Relaxed point defects in ZrCoNiSi2 (P4/nmm)

Each is one defect in a periodic cell, named by the atoms that it adds and removes. Nearby atoms may have rearranged, and its site needn't be the most stable one. Unless it was free, the lattice is the bulk crystal's, which may come from another functional.

One interstitial H atom (Co4HNi4Si8Zr4), relaxed in r2SCAN with the lattice free:
21
Lattice="-3.7467 -3.7471 0 -7.4934 -3.7471 9.63 14.9867 14.9885 -19.26" pbc="T T T"
Si 10.305 10.336 -18.002
Zr 12.175 12.21 -16.853
Si 10.298 10.336 -15.669
Si 8.428 8.458 -13.186
H 8.428 10.336 -11.166
Co 4.682 6.589 -9.612
Co 6.555 8.463 -9.605
Si 2.805 2.842 -8.372
Zr 4.682 4.716 -7.223
Si 2.812 2.842 -6.039
Ni 0.935 2.842 -4.808
Ni 2.808 4.716 -4.795
Si 0.935 0.973 -3.556
Zr -0.974 -0.905 -2.393
Zr -0.903 2.842 -2.393
Si -2.812 -2.719 -1.193
Si -2.812 0.909 -1.193
Co -0.938 0.969 0.025
Co -2.812 -0.905 0.06
Ni -6.559 -4.652 4.841
Ni -4.685 -2.779 4.835
